Relaxed surfaces of Ti6C (P-31m)

Miller indices refer to the conventional cell with roughly a = 5.2 Å, c = 4.8 Å. A slab's termination, or an adsorbate's site, needn't be the most stable one. Unless it was free, the lattice is the bulk crystal's, which may come from another functional.

A (0001) slab (2 C and 12 Ti atoms), relaxed in RPBE:
14
Lattice="5.1985 0 0 -2.5993 4.502 0 0 0 22.1007" pbc="T T F"
Ti 3.537 0 7.413
Ti 0.831 1.439 7.413
Ti -1.769 3.063 7.413
C 0 0 8.652
Ti 1.722 0 9.84
Ti -0.861 1.491 9.84
Ti 1.738 3.011 9.84
Ti 3.477 0 12.261
Ti 0.861 1.491 12.261
Ti -1.738 3.011 12.261
C 0 0 13.448
Ti 1.662 0 14.688
Ti -0.831 1.439 14.688
Ti 1.769 3.063 14.688

A (0001) slab with H added as an adsorbate (6 C, 1 H and 36 Ti atoms), relaxed in RPBE with the first 21 atoms held:
43
Lattice="0 9.0041 0 -7.7978 4.502 0 0 0 22.1007" pbc="T T F"
Ti -1.769 3.063 6.163
Ti -4.261 4.502 6.163
Ti -6.967 5.941 6.163
Ti -1.769 5.941 6.163
Ti -4.368 7.565 6.163
Ti -6.86 9.004 6.163
Ti -1.662 9.004 6.163
Ti -4.368 10.443 6.163
Ti -6.967 12.067 6.163
C 0 0 7.402
C -2.599 4.502 7.402
C -5.199 9.004 7.402
Ti -0.861 1.491 8.59
Ti -3.46 3.011 8.59
Ti -6.076 4.502 8.59
Ti -0.878 4.502 8.59
Ti -3.46 5.993 8.59
Ti -6.059 7.513 8.59
Ti -0.861 7.513 8.59
Ti -3.477 9.004 8.59
Ti -6.059 10.495 8.59
Ti -1.742 3.017 10.993
Ti -4.325 4.498 11.021
Ti -6.937 5.991 11.022
Ti -1.733 5.994 11.021
Ti -4.339 7.516 11.017
Ti -6.915 9.004 11.01
Ti -1.719 9.003 11.022
Ti -4.34 10.491 11.01
Ti -6.937 12.015 11.029
C -0.005 0.009 12.216
C -2.598 4.501 12.201
C -5.204 9.013 12.207
Ti -0.859 1.487 13.435
Ti -3.416 3.033 13.419
Ti -0.918 4.475 13.419
Ti -3.424 5.931 13.427
Ti -6.004 7.55 13.435
Ti -3.536 8.975 13.435
Ti -6.161 4.503 13.47
Ti -0.819 7.588 13.47
Ti -6.034 10.452 13.451
H -1.741 3.015 14.448

A (0001) slab with H added as an adsorbate (6 C, 1 H and 36 Ti atoms), relaxed in RPBE with the first 21 atoms held:
43
Lattice="0 9.0041 0 -7.7978 4.502 0 0 0 22.1007" pbc="T T F"
Ti -1.769 3.063 6.163
Ti -4.261 4.502 6.163
Ti -6.967 5.941 6.163
Ti -1.769 5.941 6.163
Ti -4.368 7.565 6.163
Ti -6.86 9.004 6.163
Ti -1.662 9.004 6.163
Ti -4.368 10.443 6.163
Ti -6.967 12.067 6.163
C 0 0 7.402
C -2.599 4.502 7.402
C -5.199 9.004 7.402
Ti -0.861 1.491 8.59
Ti -3.46 3.011 8.59
Ti -6.076 4.502 8.59
Ti -0.878 4.502 8.59
Ti -3.46 5.993 8.59
Ti -6.059 7.513 8.59
Ti -0.861 7.513 8.59
Ti -3.477 9.004 8.59
Ti -6.059 10.495 8.59
Ti -1.735 3.018 11.019
Ti -4.329 4.498 11.018
Ti -6.936 6.002 11.018
Ti -1.741 5.985 11.011
Ti -4.331 7.508 11.018
Ti -6.911 9.006 11.011
Ti -1.718 8.998 11.019
Ti -4.345 10.495 11.019
Ti -6.943 12.022 11.011
C -7.79 4.521 12.213
C -2.62 4.5 12.213
C -5.186 8.988 12.213
Ti -0.885 1.424 13.447
Ti -3.39 3.023 13.447
Ti -0.908 4.512 13.398
Ti -0.837 7.534 13.398
Ti -3.523 9.059 13.447
Ti -6.053 10.464 13.398
Ti -6.142 4.501 13.454
Ti -3.427 5.937 13.454
Ti -6.027 7.57 13.454
H -2.599 1.501 14.463

A (0001) slab with H added as an adsorbate (6 C, 1 H and 36 Ti atoms), relaxed in RPBE with the first 21 atoms held:
43
Lattice="0 9.0041 0 -7.7978 4.502 0 0 0 22.1007" pbc="T T F"
Ti -1.769 3.063 6.163
Ti -4.261 4.502 6.163
Ti -6.967 5.941 6.163
Ti -1.769 5.941 6.163
Ti -4.368 7.565 6.163
Ti -6.86 9.004 6.163
Ti -1.662 9.004 6.163
Ti -4.368 10.443 6.163
Ti -6.967 12.067 6.163
C 0 0 7.402
C -2.599 4.502 7.402
C -5.199 9.004 7.402
Ti -0.861 1.491 8.59
Ti -3.46 3.011 8.59
Ti -6.076 4.502 8.59
Ti -0.878 4.502 8.59
Ti -3.46 5.993 8.59
Ti -6.059 7.513 8.59
Ti -0.861 7.513 8.59
Ti -3.477 9.004 8.59
Ti -6.059 10.495 8.59
Ti -1.739 3.013 11.016
Ti -4.319 4.502 11.016
Ti -6.935 5.996 11.018
Ti -1.739 5.992 11.016
Ti -4.336 7.511 11.014
Ti -6.923 9.004 11.014
Ti -1.725 9.004 11.018
Ti -4.336 10.497 11.014
Ti -6.935 12.012 11.018
C 0 0 12.174
C -2.599 4.502 12.206
C -5.199 9.004 12.199
Ti -3.432 3.059 13.435
Ti -0.933 4.502 13.435
Ti -3.432 5.945 13.435
Ti -6.028 7.567 13.437
Ti -3.539 9.004 13.437
Ti -6.028 10.442 13.437
Ti -0.815 1.411 13.468
Ti -6.168 4.502 13.468
Ti -0.815 7.593 13.468
H 0 0 14.655
